Relaxed structures from a DFT study of the gas-phase insertion AlH(CH3)2 + SiH2 → Al(SiH3)(CH3)2

They can include metastable forms and fragments. Learned potentials proposed many of the starting structures.

The reactants' complex (1 Al, 2 C, 9 H and 1 Si atoms, singlet), relaxed in ωB97X-D3(BJ):
13
pbc="F F F"
Al 0.175 -0.526 -0.618
C 1.923 0.253 -0.255
H 2.061 0.496 0.812
H 2.084 1.179 -0.834
H 2.731 -0.443 -0.539
C -1.204 0.767 0.466
H -0.653 1.399 1.174
H -0.965 1.16 -0.556
H -2.274 1.023 0.527
H -0.313 -0.916 -2.068
Si -1.458 -1.108 1.226
H -0.028 -1.66 0.724
H -2.081 -1.627 -0.06
